Relaxed surfaces of BaGeCuLiSe4 (I-4)

Miller indices refer to the conventional cell with roughly a = 6.9 Å, c = 8.2 Å. A slab's termination, or an adsorbate's site, needn't be the most stable one. Unless it was free, the lattice is the bulk crystal's, which may come from another functional.

A (100) slab (4 Ba, 4 Cu, 4 Ge, 4 Li and 16 Se atoms), relaxed in r2SCAN+rVV10:
32
Lattice="6.8625 0 0 0 8.4494 0 0 0 28.9603" pbc="T T F"
Se 1.22 5.714 7.761
Se 5.199 3.029 7.992
Li 3.452 4.927 8.704
Ge 6.858 4.318 9.155
Ba 6.838 8.443 9.261
Cu 3.722 2.48 9.743
Se 1.48 2.829 10.399
Se 5.562 5.657 10.648
Se 4.869 1.36 11.463
Se 1.945 7.187 11.483
Cu 6.798 6.521 12.669
Ge 3.389 0.056 12.797
Li 0.095 2.139 12.801
Ba 3.429 4.323 12.757
Se 4.832 7.115 14.048
Se 2.206 1.503 14.235
Se 1.225 5.728 14.725
Se 5.462 2.89 14.912
Ba 0.002 0.098 16.203
Ge 0.042 4.28 16.163
Li 3.337 6.364 16.16
Cu 3.496 2.296 16.291
Se 1.486 2.962 17.477
Se 5.425 5.584 17.497
Se 4.732 1.432 18.312
Se 1.951 7.053 18.562
Cu 6.572 6.705 19.217
Ba 3.456 4.218 19.699
Ge 3.436 0.093 19.805
Li 6.842 0.702 20.256
Se 5.095 7.253 20.968
Se 2.211 1.489 21.199

A (001) slab (3 Ba, 3 Cu, 3 Ge, 3 Li and 12 Se atoms), relaxed in r2SCAN+rVV10 with the first 10 atoms held:
24
Lattice="6.8625 0 0 0 6.8625 0 0 0 28.4741" pbc="T T F"
Li 3.431 0 12.125
Cu 0 3.431 12.125
Se 1.273 1.433 12.855
Se 5.59 5.429 12.855
Ge 0 0 14.237
Ba 3.431 3.431 14.237
Se 5.429 1.273 15.619
Se 1.433 5.59 15.619
Cu 3.431 0 16.349
Li 0 3.431 16.349
Se 2.005 2.086 8.606
Se 4.857 4.777 8.606
Li 0 3.431 9.311
Ge 3.431 3.431 9.853
Ba 0 0 10.071
Se 4.87 2.179 11.337
Se 1.993 4.684 11.337
Se 2.191 1.984 17.102
Se 4.671 4.879 17.102
Ba 0 0 18.4
Ge 3.431 3.431 18.526
Cu 0 3.431 19.695
Se 4.959 2.238 19.895
Se 1.904 4.624 19.895

A (101) slab (6 Ba, 6 Cu, 6 Ge, 6 Li and 24 Se atoms), relaxed in r2SCAN+rVV10 with the first 22 atoms held:
48
Lattice="6.8625 0 0 0 10.8851 0 0 0 31.7807" pbc="T T F"
Se 5.59 3.449 12.547
Se 2.158 8.891 12.547
Ba 3.431 1.116 13.227
Ba 0 6.559 13.227
Se 1.998 4.125 14.031
Se 5.429 9.568 14.031
Cu 0 2.756 14.559
Cu 3.431 8.198 14.559
Se 1.273 0.929 15.649
Se 4.704 6.372 15.649
Ge 3.431 4.395 15.89
Ge 0 9.838 15.89
Se 4.865 2.52 16.007
Se 1.433 7.963 16.007
Li 3.431 0.593 17.222
Li 0 6.035 17.222
Se 2.158 4.565 17.874
Se 5.59 10.007 17.874
Ba 0 2.232 18.554
Ba 3.431 7.675 18.554
Se 5.429 5.241 19.358
Se 1.998 10.684 19.358
Ba 6.732 0.408 8.2
Se 1.804 8.811 8.681
Se 5.218 3.301 8.767
Cu 0.212 7.387 9.651
Cu 3.706 1.828 9.789
Se 1.346 5.354 10.212
Se 4.926 6.99 10.442
Se 4.759 10.681 10.444
Ge 6.848 3.482 10.544
Ge 3.345 8.742 10.497
Se 1.491 1.582 10.565
Li 3.78 4.684 10.718
Li 0.025 10.29 11.977
Cu 0.051 9.191 19.786
Cu 3.408 3.953 19.933
Se 4.75 1.951 20.94
Se 1.282 7.464 21.015
Ge 3.419 0.007 21.265
Se 1.399 3.653 21.286
Ge 6.804 5.536 21.279
Se 5.038 9.17 21.409
Li 0.045 0.134 21.828
Li 3.685 7.213 22.269
Se 2.172 0.146 23.238
Se 5.463 5.599 23.215
Ba 3.453 3.114 23.484
